Relaxed structures from a DFT study of one Nb atom on free-standing monolayer 1H-MoS2 with two neighbouring empty S columns

They can include metastable forms and reference structures, such as a clean host or a free molecule. Learned potentials proposed many of the starting structures, and made any amorphous part.

A slab (Mo27NbS50, net moment 3 μB), relaxed in r2SCAN+rVV10:
78
Lattice="14.2758 8.2421 0 -14.2758 8.2421 0 0 0 17" pbc="T T F"
S 11.991 6.959 6.838
S -5.534 4.136 6.95
S -10.34 6.825 6.891
S 7.153 9.597 6.946
S 10.371 9.648 6.912
S 5.581 12.344 6.939
S 2.426 12.376 6.892
S 2.185 1.28 6.951
S 0.74 3.979 7.005
S 3.927 4.046 7.019
S -2.347 4.053 6.956
S -0.797 6.841 7.003
S 2.355 6.807 6.998
S 5.544 6.825 6.988
S -7.132 6.891 6.964
S -3.944 6.885 6.986
S 8.745 6.874 6.957
S -8.781 9.628 6.998
S -5.534 9.649 7.007
S 0.774 9.614 6.988
S 3.966 9.576 6.958
S -2.347 9.657 7.013
S -7.131 12.359 7.005
S -3.891 12.421 7.013
S -0.735 12.46 6.962
Mo 13.369 8.176 8.303
Mo -11.981 7.667 8.433
Mo 0.625 2.115 8.527
Mo -2.31 2.205 8.477
Mo -7.128 5.039 8.503
Mo -3.952 5.023 8.518
Mo -0.804 4.969 8.541
Mo 8.761 5.066 8.539
Mo -8.757 7.776 8.504
Mo -5.543 7.794 8.539
Mo 0.787 7.766 8.548
Mo 3.956 7.751 8.533
Mo 7.155 7.776 8.519
Mo 10.368 7.837 8.464
Mo 2.387 10.53 8.497
Mo 5.565 10.512 8.5
Mo 8.743 10.541 8.494
Mo 3.974 13.267 8.471
Mo -2.265 13.415 8.523
Mo 0.885 13.353 8.464
Mo 2.346 4.959 8.556
Mo 5.537 4.999 8.557
Mo -2.365 7.796 8.555
Mo -10.41 10.45 8.556
Mo -7.152 10.53 8.555
Mo -3.929 10.579 8.561
Mo -0.759 10.602 8.553
S -10.404 6.85 10.025
S 10.384 9.639 10.041
S 2.382 12.4 10.036
S 5.558 12.355 10.042
S -2.364 4.012 10.064
S 0.727 3.959 10.086
S 3.923 4.045 10.102
S -5.546 4.12 10.059
S -0.793 6.831 10.096
S 2.366 6.822 10.096
S -7.16 6.868 10.067
S -3.958 6.856 10.09
S 5.558 6.854 10.085
S 8.787 6.914 10.059
S 12.124 7.14 10.054
S -8.778 9.581 10.08
S -5.539 9.633 10.099
S 0.813 9.633 10.078
S 3.969 9.61 10.062
S 7.161 9.617 10.059
S -2.341 9.66 10.108
S -7.117 12.368 10.1
S -3.876 12.459 10.079
S -0.682 12.576 10.121
Nb 0.43 15.296 10.122
S -12.23 9.352 10.162

A slab (Mo27NbS50, net moment 3 μB), relaxed in r2SCAN+rVV10:
78
Lattice="14.2758 8.2421 0 -14.2758 8.2421 0 0 0 17" pbc="T T F"
S -2.249 15.144 6.839
S 0.743 4.112 6.89
S -2.342 4.153 6.887
S -0.792 6.901 6.937
S -2.385 9.636 6.945
S 0.817 9.62 6.948
S -0.731 12.398 6.912
S -5.56 4.101 6.986
S 3.949 4.061 6.998
S 7.14 4.125 7.004
S -10.457 6.889 7.003
S -7.2 6.874 6.996
S -3.996 6.885 6.956
S 2.404 6.858 6.964
S 5.591 6.862 7.007
S 8.814 6.9 7.012
S -12.074 9.489 6.951
S -8.807 9.616 7.018
S -5.591 9.628 6.987
S 3.993 9.622 6.985
S 7.193 9.619 7.012
S 10.425 9.613 6.959
S -3.946 12.376 6.957
S 2.34 12.421 6.955
S 5.53 12.369 7.002
Mo -0.51 15.734 8.306
Mo 0.648 2.27 8.432
Mo -2.267 2.33 8.458
Mo -7.154 5.037 8.546
Mo -3.961 5.04 8.495
Mo -0.796 5.046 8.469
Mo 2.358 5.008 8.503
Mo -12.13 7.718 8.525
Mo -5.582 7.789 8.531
Mo -2.387 7.802 8.498
Mo 0.803 7.788 8.501
Mo 3.981 7.782 8.538
Mo 10.487 7.81 8.521
Mo -3.961 10.547 8.517
Mo -0.772 10.541 8.493
Mo 2.377 10.546 8.517
Mo -5.505 13.293 8.538
Mo -2.301 13.3 8.465
Mo 3.905 13.299 8.539
Mo 0.759 13.379 8.477
Mo 3.846 2.239 8.556
Mo 5.545 5.021 8.554
Mo -8.805 7.79 8.555
Mo 7.2 7.788 8.56
Mo -7.176 10.534 8.556
Mo 5.572 10.534 8.554
Mo 8.806 10.523 8.551
S 0.732 4.044 10.023
S -2.343 4.101 10.032
S -0.795 6.874 10.04
S -0.732 12.414 10.041
Nb -0.824 0.968 10.126
S -5.523 4.126 10.077
S 3.909 4.087 10.08
S 7.155 4.132 10.099
S 2.37 6.845 10.066
S -10.481 6.888 10.084
S -7.182 6.876 10.095
S -3.966 6.87 10.06
S 5.575 6.867 10.098
S 8.855 6.894 10.078
S -8.809 9.613 10.101
S -5.558 9.624 10.083
S -2.363 9.631 10.058
S 0.798 9.618 10.058
S 3.961 9.625 10.089
S 7.198 9.623 10.106
S 10.556 9.601 10.119
S -3.892 12.392 10.059
S 2.296 12.427 10.062
S 5.522 12.378 10.095
S -2.029 15.17 10.056
S 1.98 1.207 10.161

A slab (Mo27NbS50, net moment 3 μB), relaxed in r2SCAN+rVV10:
78
Lattice="14.2758 8.2421 0 -14.2758 8.2421 0 0 0 17" pbc="T T F"
S 0.716 4.017 6.834
S -5.554 4.131 6.831
S 3.95 4.064 6.823
S -2.337 4.186 6.761
S 7.176 4.152 6.849
S -10.441 6.834 6.806
S 2.389 6.82 6.847
S -7.181 6.896 6.823
S -3.971 6.912 6.814
S -0.781 6.886 6.829
S -8.78 9.633 6.807
S 0.816 9.619 6.833
S 3.987 9.6 6.841
S 10.366 9.631 6.834
S -5.544 9.665 6.826
S -2.349 9.668 6.823
S 2.391 12.395 6.808
S 5.556 12.355 6.839
S -0.681 12.459 6.822
S 5.593 6.862 6.855
S 8.841 6.92 6.88
S 12.162 7.038 6.874
S 7.175 9.621 6.855
S -3.863 12.447 6.853
S -12.183 9.412 6.989
Mo -2.373 2.378 8.338
Mo -10.389 10.483 8.332
Mo 0.524 2.254 8.437
Mo -0.8 5.041 8.382
Mo 2.354 4.958 8.386
Mo 5.556 5.02 8.397
Mo -7.148 5.058 8.381
Mo -3.962 5.072 8.36
Mo 8.797 5.078 8.403
Mo -12.1 7.495 8.399
Mo -8.802 7.808 8.362
Mo -5.567 7.82 8.37
Mo -2.372 7.823 8.373
Mo 0.806 7.779 8.384
Mo 3.984 7.763 8.398
Mo 7.196 7.792 8.413
Mo 10.444 7.861 8.44
Mo -7.149 10.549 8.381
Mo 2.397 10.529 8.386
Mo 5.57 10.527 8.403
Mo -3.929 10.583 8.382
Mo -0.748 10.571 8.385
Mo 8.753 10.562 8.408
Mo 3.963 13.275 8.394
Mo -2.222 13.369 8.392
Mo 0.904 13.375 8.364
Mo -0.468 16.003 8.422
S 3.928 4.036 9.91
S -2.372 4.131 9.935
S -5.548 4.171 9.931
S 2.382 6.816 9.935
S -10.425 6.89 9.946
S -7.184 6.914 9.915
S -3.972 6.905 9.92
S -0.794 6.888 9.93
S -8.812 9.628 9.895
S 0.813 9.616 9.936
S -5.546 9.652 9.924
S -2.35 9.659 9.933
S -7.105 12.376 9.937
S -3.859 12.423 9.93
S -0.666 12.445 9.936
S 2.37 12.4 9.942
S 0.738 4.021 9.974
S 5.579 6.853 9.951
S 8.818 6.901 9.961
S 3.973 9.604 9.95
S 7.167 9.629 9.962
S 10.403 9.67 10.014
S 5.562 12.372 9.95
S -2.136 15.212 10.042
Nb -1.285 1.024 10.217
S -13.16 8.834 10.239

A slab (Mo27NbS50, net moment 3 μB), relaxed in r2SCAN+rVV10:
78
Lattice="14.2758 8.2421 0 -14.2758 8.2421 0 0 0 17" pbc="T T F"
S 0.749 4.164 6.803
S -11.995 9.471 6.803
S -2.32 4.109 6.902
S 3.966 4.114 6.86
S -5.531 4.16 6.939
S 7.16 4.16 6.911
S -7.119 6.892 6.929
S -3.922 6.892 6.945
S 2.385 6.89 6.947
S 5.549 6.904 6.934
S 8.746 6.909 6.917
S 11.995 6.965 6.884
S -8.728 9.646 6.858
S 10.376 9.643 6.879
S -5.51 9.656 6.931
S 7.145 9.662 6.947
S -3.894 12.429 6.95
S -10.391 6.859 6.951
S -0.771 6.904 6.956
S -2.325 9.681 6.971
S 0.82 9.678 6.993
S 3.958 9.676 6.988
S 5.53 12.41 6.992
S -0.686 12.517 7.011
S 2.349 12.496 7.039
Mo 0.671 2.225 8.186
Mo -2.26 2.248 8.423
Mo 3.899 2.256 8.354
Mo 2.373 4.976 8.43
Mo 10.363 7.856 8.442
Mo 13.611 7.864 8.376
Mo -3.922 5.038 8.486
Mo -0.762 5.01 8.463
Mo 5.546 5.038 8.459
Mo -7.119 5.075 8.505
Mo 8.754 5.081 8.473
Mo -11.893 7.837 8.498
Mo -8.737 7.83 8.451
Mo -5.526 7.817 8.485
Mo -2.348 7.817 8.511
Mo 0.81 7.803 8.517
Mo 3.968 7.801 8.51
Mo 7.157 7.812 8.482
Mo -7.14 10.564 8.453
Mo -3.933 10.59 8.502
Mo -0.753 10.611 8.544
Mo 5.569 10.569 8.531
Mo 8.772 10.566 8.476
Mo -2.307 13.385 8.506
Mo 2.384 10.598 8.563
Mo 3.959 13.349 8.574
Mo 0.828 13.464 8.61
S 0.789 3.831 9.951
S -2.293 4.028 10.029
S 3.92 4.03 9.961
S -5.512 4.144 10.04
S 7.145 4.146 10.013
S -0.767 6.842 10.047
S 2.386 6.802 10.03
S -7.137 6.932 10.029
S -3.94 6.879 10.046
S 5.565 6.863 10.034
S 8.775 6.919 10.012
S 12.034 7.086 9.993
S 7.19 9.639 10.048
S -8.805 9.663 9.959
S -5.553 9.661 10.028
S 10.43 9.654 10.01
S -3.925 12.445 10.042
S -10.316 7.027 10.072
S 0.806 9.641 10.092
S 3.982 9.633 10.084
S -2.359 9.664 10.069
S 5.584 12.41 10.09
S -0.753 12.471 10.102
S 2.367 12.453 10.141
Nb -0.435 1.299 10.197
S 0.814 15.432 10.155

A slab (Mo27NbS50, net moment 3 μB), relaxed in r2SCAN+rVV10:
78
Lattice="14.2758 8.2421 0 -14.2758 8.2421 0 0 0 17" pbc="T T F"
S -12.017 9.512 6.749
S 0.756 4.13 6.92
S 3.953 4.143 6.941
S -10.306 6.855 6.932
S -8.677 9.626 6.904
S -2.329 4.041 7.042
S -5.52 4.147 7.038
S 7.179 4.176 7.005
S -7.075 6.879 6.988
S -3.9 6.883 7.048
S 2.372 6.894 7.047
S 5.553 6.901 7.035
S 8.775 6.919 7.04
S 10.396 9.647 7.021
S -5.478 9.667 7.024
S 7.146 9.654 7.047
S -0.776 6.858 7.08
S 12.134 7.047 7.101
S -2.314 9.681 7.095
S 0.802 9.675 7.108
S 3.945 9.672 7.08
S 5.538 12.397 7.057
S -3.853 12.465 7.09
S 2.319 12.503 7.125
S -0.696 12.535 7.152
Mo 0.671 2.119 8.273
Mo -11.992 7.779 8.372
Mo -10.38 10.471 8.385
Mo 2.369 4.978 8.523
Mo 5.542 5.025 8.547
Mo -8.701 7.829 8.482
Mo -7.131 10.566 8.522
Mo -2.291 2.186 8.581
Mo -3.926 5.033 8.597
Mo -0.762 4.95 8.586
Mo -7.119 5.074 8.58
Mo 8.761 5.09 8.591
Mo -5.514 7.815 8.57
Mo -2.343 7.805 8.628
Mo 0.806 7.791 8.629
Mo 3.963 7.798 8.605
Mo 7.155 7.812 8.591
Mo 10.374 7.85 8.6
Mo -3.921 10.598 8.617
Mo 5.559 10.571 8.616
Mo 8.754 10.564 8.591
Mo 3.957 13.364 8.607
Mo 13.431 8.113 8.726
Mo -0.754 10.616 8.672
Mo 2.379 10.603 8.658
Mo -2.285 13.418 8.68
Mo 0.827 13.478 8.727
S 0.845 3.773 10.046
S 3.902 3.98 10.049
S -10.383 7.09 10.026
S -8.806 9.642 10.012
S -2.321 4.011 10.135
S 7.136 4.133 10.102
S -5.534 4.153 10.141
S 2.386 6.797 10.132
S 5.555 6.848 10.129
S -7.145 6.932 10.094
S 8.752 6.918 10.142
S -5.56 9.66 10.117
S 10.388 9.663 10.15
Nb 1.945 1.324 10.227
S -0.765 6.808 10.158
S -3.948 6.878 10.152
S 0.812 9.638 10.203
S 3.978 9.637 10.176
S 7.164 9.644 10.152
S -2.358 9.658 10.188
S -3.93 12.445 10.174
S 5.561 12.434 10.153
S -0.739 12.484 10.246
S 2.387 12.472 10.215
S 0.8 15.539 10.242
S 11.958 7.084 10.251

A slab (Mo27NbS50, net moment 3 μB), relaxed in r2SCAN+rVV10:
78
Lattice="14.2758 8.2421 0 -14.2758 8.2421 0 0 0 17" pbc="T T F"
S -13.45 8.63 6.783
S -8.714 9.597 6.833
S 2.45 12.385 6.841
S 0.829 3.965 6.884
S -2.329 4.053 6.884
S -5.515 4.164 6.889
S 4.003 4.207 6.85
S 7.2 4.16 6.888
S -0.766 6.811 6.9
S 2.403 6.845 6.9
S -10.444 6.916 6.9
S -7.143 6.904 6.896
S -3.93 6.886 6.882
S 5.617 6.897 6.887
S 8.799 6.919 6.885
S 12.047 7.058 6.857
S 0.825 9.619 6.882
S 4.01 9.613 6.877
S -5.493 9.657 6.875
S -2.313 9.654 6.875
S 7.189 9.65 6.88
S 10.384 9.66 6.86
S -3.85 12.449 6.886
S 5.59 12.385 6.879
S -0.654 12.508 6.881
Mo 0.598 2.136 8.386
Mo -2.346 2.237 8.441
Mo 4.1 2.444 8.399
Mo -0.761 4.939 8.444
Mo -7.114 5.066 8.439
Mo -3.925 5.054 8.448
Mo 5.618 5.079 8.448
Mo 8.808 5.088 8.432
Mo -8.769 7.826 8.425
Mo -5.521 7.821 8.432
Mo -2.34 7.801 8.434
Mo 0.82 7.772 8.438
Mo 4.01 7.787 8.441
Mo 7.202 7.824 8.442
Mo 10.389 7.857 8.441
Mo 13.35 8.313 8.428
Mo -7.099 10.548 8.42
Mo 2.424 10.52 8.43
Mo 5.592 10.547 8.438
Mo -3.891 10.586 8.424
Mo -0.727 10.591 8.426
Mo 8.762 10.575 8.441
Mo 3.999 13.287 8.439
Mo -2.243 13.42 8.421
Mo 1.029 13.369 8.425
Mo 2.422 5.01 8.462
Mo -12.247 7.315 8.451
S -2.332 4.063 10.011
S -5.522 4.165 9.994
S -0.769 6.829 9.975
S -10.424 6.908 9.984
S -7.147 6.915 9.97
S -3.933 6.9 9.992
S 2.406 6.87 9.991
S 5.62 6.907 9.998
S 8.802 6.912 9.993
S 12.057 7.025 9.989
S -8.74 9.628 9.986
S 0.821 9.629 9.977
S 4.004 9.621 9.994
S -5.497 9.663 9.976
S -2.314 9.664 9.978
S 7.186 9.652 9.999
S 10.378 9.667 10.014
S -7.052 12.385 9.977
S -3.84 12.445 9.96
S 2.44 12.382 10.017
S 5.588 12.383 9.997
S -0.654 12.508 9.967
S 0.84 4.075 10.122
S 4.015 4.181 10.078
Nb 2.328 2.192 10.199
S -13.453 8.494 10.217

A slab (Mo27NbS50, net moment 3 μB), relaxed in r2SCAN+rVV10:
78
Lattice="14.2758 8.2421 0 -14.2758 8.2421 0 0 0 17" pbc="T T F"
S 0.826 4.051 6.833
S 3.989 4.132 6.838
S 7.187 4.17 6.843
S -13.537 8.628 6.841
S -8.671 9.589 6.778
S -5.512 9.629 6.841
S -2.345 9.612 6.844
S -3.921 12.383 6.841
S -0.78 12.377 6.815
S -5.527 4.147 6.86
S -2.306 4.079 6.862
S 2.424 6.847 6.875
S -7.131 6.896 6.859
S -3.934 6.862 6.853
S -0.755 6.853 6.862
S 5.615 6.899 6.854
S 8.834 6.931 6.855
S -10.387 7.064 6.869
S 0.841 9.625 6.86
S 3.992 9.657 6.855
S 7.182 9.667 6.852
S 10.455 9.665 6.862
S 5.516 12.448 6.873
S 2.326 12.496 6.86
S -2.15 15.148 6.878
Mo -10.195 10.55 8.35
Mo -2.229 2.308 8.412
Mo 0.633 2.288 8.38
Mo -3.924 5.034 8.412
Mo -0.747 5.011 8.417
Mo 2.409 5.002 8.434
Mo -7.129 5.076 8.411
Mo 5.609 5.063 8.409
Mo 8.792 5.078 8.398
Mo -8.719 7.843 8.414
Mo -5.523 7.798 8.404
Mo -2.349 7.783 8.408
Mo 0.837 7.783 8.412
Mo 4.014 7.807 8.41
Mo 7.212 7.829 8.403
Mo 10.444 7.85 8.404
Mo -11.765 8.264 8.442
Mo -3.929 10.543 8.4
Mo -0.763 10.516 8.405
Mo -7.095 10.566 8.385
Mo 2.401 10.585 8.407
Mo 5.571 10.585 8.406
Mo 8.783 10.563 8.404
Mo -2.336 13.275 8.412
Mo 0.642 13.335 8.414
Mo 3.902 13.41 8.412
Mo -0.38 15.511 8.457
S 7.205 4.159 9.942
S 8.832 6.926 9.947
S 10.447 9.659 9.947
S 5.517 12.44 9.943
S -5.53 4.14 9.958
S -2.318 4.069 9.969
S 3.994 4.122 10.03
S -7.123 6.901 9.961
S -3.937 6.868 9.962
S -0.76 6.866 9.961
S 2.427 6.871 9.96
S 5.623 6.906 9.957
S -10.399 7.022 9.97
S -5.523 9.637 9.952
S -2.351 9.617 9.962
S 0.839 9.63 9.956
S -8.709 9.667 9.967
S 3.994 9.661 9.959
S 7.183 9.666 9.955
S -3.931 12.377 9.961
S -0.786 12.366 10.002
S 2.326 12.488 9.956
S -2.201 15.134 9.967
S 0.814 4.072 10.072
S -13.524 8.571 10.142
Nb 2.376 2.135 10.222

A slab (Mo27NbS50, net moment 3 μB), relaxed in r2SCAN+rVV10:
78
Lattice="14.2758 8.2421 0 -14.2758 8.2421 0 0 0 17" pbc="T T F"
S 0.865 0.528 6.895
S -5.557 4.184 6.948
S -2.399 4.218 6.9
S 4.1 4.245 6.892
S -10.438 6.923 6.918
S -3.953 6.941 6.937
S 5.65 6.958 6.934
S -8.607 9.633 6.893
S -2.298 9.633 6.939
S 3.999 9.632 6.938
S 10.339 9.65 6.899
S -5.459 9.662 6.932
S 7.17 9.674 6.935
S -3.857 12.402 6.944
S -0.687 12.417 6.939
S 2.393 12.397 6.926
S 5.553 12.402 6.942
S -2.184 15.168 6.911
S 0.826 3.809 6.992
S -0.744 6.831 6.952
S 2.432 6.832 6.954
S -7.17 6.929 6.968
S 8.853 6.933 6.963
S 0.846 9.594 6.95
S -7.022 12.425 6.953
Mo -0.313 2.084 8.5
Nb 2.117 2.065 8.5
Mo -2.548 2.473 8.5
Mo 4.334 2.515 8.5
Mo -0.782 4.995 8.5
Mo 2.476 4.996 8.5
Mo -7.147 5.083 8.5
Mo -3.982 5.133 8.5
Mo 5.674 5.157 8.5
Mo -12.142 7.366 8.5
Mo 0.843 7.749 8.5
Mo -5.53 7.848 8.5
Mo -2.33 7.802 8.5
Mo 4.026 7.806 8.5
Mo -8.785 7.861 8.5
Mo 7.228 7.858 8.5
Mo 10.461 7.861 8.5
Mo -0.719 10.539 8.5
Mo 2.419 10.531 8.5
Mo -7.01 10.567 8.5
Mo -3.872 10.563 8.5
Mo 5.573 10.566 8.5
Mo 8.73 10.583 8.5
Mo -5.434 13.33 8.5
Mo -2.274 13.326 8.5
Mo 0.886 13.327 8.5
Mo 3.965 13.314 8.5
Mo -0.54 15.716 8.5
S 0.826 3.808 10.007
S -0.744 6.831 10.047
S 2.432 6.832 10.045
S -7.17 6.929 10.032
S 8.854 6.933 10.036
S 0.846 9.594 10.049
S -7.022 12.425 10.047
S 0.865 0.528 10.104
S -5.557 4.184 10.051
S -2.398 4.218 10.1
S 4.1 4.245 10.109
S -10.438 6.923 10.082
S -3.953 6.941 10.063
S 5.65 6.958 10.066
S -8.607 9.633 10.107
S -2.298 9.633 10.061
S 3.999 9.632 10.062
S 10.339 9.65 10.1
S -5.459 9.661 10.067
S 7.17 9.674 10.064
S -3.856 12.402 10.055
S -0.687 12.417 10.06
S 2.393 12.397 10.074
S 5.553 12.402 10.058
S -2.184 15.168 10.089

A slab (Mo27NbS50, net moment 3 μB), relaxed in r2SCAN+rVV10:
78
Lattice="14.2758 8.2421 0 -14.2758 8.2421 0 0 0 17" pbc="T T F"
S -2.368 4.262 6.666
S -5.561 4.102 6.817
S -10.367 6.803 6.797
S 2.379 6.789 6.844
S -7.16 6.871 6.81
S -0.775 6.886 6.818
S -3.984 6.953 6.786
S 4.009 9.547 6.837
S -8.786 9.604 6.843
S 0.81 9.604 6.849
S -5.552 9.675 6.835
S -2.354 9.665 6.844
S 2.446 12.315 6.784
S 5.565 12.318 6.834
S 2.152 1.243 6.897
S 0.72 3.957 6.864
S 3.929 4.051 6.86
S 5.586 6.821 6.862
S 8.824 6.864 6.903
S 7.193 9.59 6.863
S 10.363 9.572 6.886
S -7.109 12.371 6.875
S -0.746 12.427 6.901
S -3.85 12.465 6.938
S 12.46 7.208 7.382
Mo -2.449 2.595 8.313
Mo -3.994 5.121 8.325
Mo -7.136 5.031 8.371
Mo -0.816 5.035 8.36
Mo 2.337 4.95 8.404
Mo 5.537 4.989 8.414
Mo -11.924 7.632 8.4
Mo 3.977 7.721 8.399
Mo -8.759 7.76 8.364
Mo -5.571 7.819 8.361
Mo -2.38 7.809 8.37
Mo 0.807 7.759 8.386
Mo 7.178 7.756 8.427
Mo -10.401 10.46 8.398
Mo -7.165 10.525 8.397
Mo -0.76 10.532 8.421
Mo 2.432 10.472 8.387
Mo 5.583 10.486 8.401
Mo 8.772 10.535 8.404
Mo -3.943 10.558 8.414
Mo 0.939 13.147 8.424
Mo 3.972 13.238 8.386
Mo 0.571 2.196 8.471
Mo -5.515 13.288 8.46
Mo 10.331 7.745 8.555
Mo -2.265 13.309 8.568
Mo 12.747 8.865 9.161
Nb 0.037 15.184 9.317
S -5.53 4.156 9.914
S -2.43 4.253 9.943
S 2.369 6.799 9.946
S -7.155 6.873 9.916
S -3.991 6.917 9.912
S -0.794 6.868 9.923
S -8.782 9.578 9.932
S -5.566 9.623 9.941
S 0.83 9.578 9.947
S 5.579 12.339 9.935
S 0.695 4.009 9.966
S 3.919 4.041 9.954
S -10.361 6.83 9.959
S 5.556 6.824 9.963
S 8.704 6.855 10.042
S -12.106 9.458 9.963
S 3.999 9.549 9.952
S -2.362 9.612 9.956
S 7.188 9.61 9.964
S -7.15 12.333 9.972
S -3.929 12.341 10.015
S 2.461 12.29 9.993
S 10.504 9.653 10.055
S -0.664 12.364 10.063
S -2.431 15.04 10.334

A slab (Mo27NbS50, net moment 3 μB), relaxed in r2SCAN+rVV10:
78
Lattice="14.2758 8.2421 0 -14.2758 8.2421 0 0 0 17" pbc="T T F"
S -2.338 4.167 6.883
S -0.684 12.408 6.932
S 2.381 12.391 6.944
S -2.295 15.147 6.851
S 0.732 4 6.998
S 3.921 4.03 7.014
S -5.557 4.098 6.972
S -10.414 6.849 6.994
S 2.387 6.807 6.99
S 5.571 6.829 7.008
S -7.179 6.862 6.985
S -3.979 6.888 6.954
S -0.78 6.864 6.966
S 8.789 6.88 7.008
S -12.148 9.412 7.018
S -8.802 9.589 7.012
S -5.575 9.622 6.98
S -2.364 9.63 6.953
S 0.819 9.592 6.963
S 3.987 9.583 6.986
S 7.174 9.592 6.999
S 10.384 9.61 6.959
S 5.55 12.337 6.99
S -7.136 12.352 7.001
S -3.922 12.372 6.964
Nb -0.502 15.866 8.274
Mo -2.333 2.367 8.465
Mo -7.141 5.023 8.535
Mo -3.962 5.045 8.492
Mo -0.807 5.02 8.516
Mo 2.344 4.966 8.547
Mo 3.972 7.748 8.548
Mo -5.568 7.783 8.525
Mo -2.376 7.794 8.509
Mo 0.804 7.763 8.525
Mo 10.431 7.809 8.532
Mo -7.167 10.516 8.546
Mo -3.947 10.54 8.517
Mo -0.755 10.54 8.503
Mo 2.387 10.52 8.52
Mo 5.572 10.505 8.547
Mo 8.775 10.519 8.541
Mo -5.504 13.28 8.537
Mo -2.264 13.302 8.467
Mo 3.945 13.261 8.539
Mo 0.866 13.372 8.479
Mo 0.62 2.179 8.591
Mo 5.537 4.989 8.556
Mo -12.029 7.589 8.56
Mo -8.775 7.761 8.553
Mo 7.18 7.765 8.557
Mo -10.424 10.437 8.562
S -0.692 12.431 10.038
S -2.106 15.174 10.049
Mo -1.125 0.953 10.085
S 0.72 4.022 10.106
S 3.916 4.041 10.097
S -5.529 4.123 10.07
S -2.379 4.113 10.058
S -10.402 6.825 10.122
S 2.369 6.82 10.092
S 5.567 6.834 10.102
S -7.156 6.859 10.09
S -3.964 6.87 10.063
S -0.798 6.866 10.069
S 8.819 6.873 10.084
S -12.14 9.418 10.149
S -8.788 9.589 10.097
S -5.548 9.618 10.078
S -2.352 9.632 10.064
S 0.804 9.606 10.069
S 3.965 9.597 10.091
S 7.183 9.603 10.102
S 10.481 9.615 10.125
S 5.552 12.344 10.093
S -7.117 12.35 10.094
S -3.871 12.389 10.052
S 2.333 12.399 10.074

A slab (Mo27NbS50, net moment 3 μB), relaxed in r2SCAN+rVV10:
78
Lattice="14.2758 8.2421 0 -14.2758 8.2421 0 0 0 17" pbc="T T F"
S 11.932 6.888 6.823
S 3.884 4.011 7.028
S -5.531 4.123 6.998
S -2.342 4.114 6.978
S 0.702 4.08 6.96
S 7.127 4.113 7.01
S -10.39 6.808 6.96
S 2.37 6.828 7.008
S 5.559 6.829 7.01
S -7.176 6.879 7.008
S -3.974 6.891 7.002
S -0.806 6.907 6.997
S 8.792 6.894 7.008
S -12.39 9.329 6.998
S -8.859 9.598 7.028
S -5.581 9.64 7.01
S 0.806 9.631 6.998
S 3.982 9.595 7.002
S 7.194 9.598 6.996
S -2.365 9.672 6.995
S 10.471 9.663 7.005
S 5.58 12.331 6.997
S -3.908 12.408 7.008
S 2.393 12.397 6.978
S -0.67 12.477 7.005
Nb -0.295 16.312 7.362
Mo -2.172 2.372 8.546
Mo 8.756 5.054 8.549
Mo 10.442 7.832 8.53
Mo 8.791 10.536 8.546
Mo -0.755 10.586 8.545
Mo -2.271 13.368 8.529
Mo 0.97 13.416 8.545
Mo 3.77 2.175 8.552
Mo 0.479 2.399 8.592
Mo -7.129 5.03 8.553
Mo -3.952 5.044 8.552
Mo 2.321 4.974 8.56
Mo 5.515 4.986 8.557
Mo -0.813 5.069 8.557
Mo -11.957 7.456 8.592
Mo -8.806 7.763 8.56
Mo -5.574 7.799 8.555
Mo -2.384 7.831 8.552
Mo 0.793 7.793 8.553
Mo 3.969 7.756 8.555
Mo 7.179 7.77 8.551
Mo -7.199 10.523 8.557
Mo 2.394 10.538 8.551
Mo 5.591 10.502 8.552
Mo -3.956 10.572 8.55
Mo 3.985 13.244 8.557
Mo 14.033 8.101 9.608
S 3.883 4.007 10.087
S -5.528 4.117 10.102
S -2.347 4.106 10.128
S 7.135 4.118 10.101
S 2.37 6.835 10.104
S 5.564 6.833 10.1
S -7.17 6.875 10.104
S -3.971 6.889 10.103
S -0.808 6.914 10.11
S 8.815 6.901 10.079
S -8.862 9.599 10.087
S -5.575 9.642 10.099
S 0.802 9.636 10.101
S 3.982 9.598 10.103
S 7.2 9.599 10.103
S -2.361 9.677 10.103
S 10.475 9.655 10.073
S 5.585 12.326 10.111
S -3.891 12.423 10.079
S 2.384 12.397 10.127
S -0.675 12.484 10.072
S 1.83 1.056 10.17
S 0.7 4.106 10.177
S -10.368 6.794 10.177
S 12.017 6.937 10.171
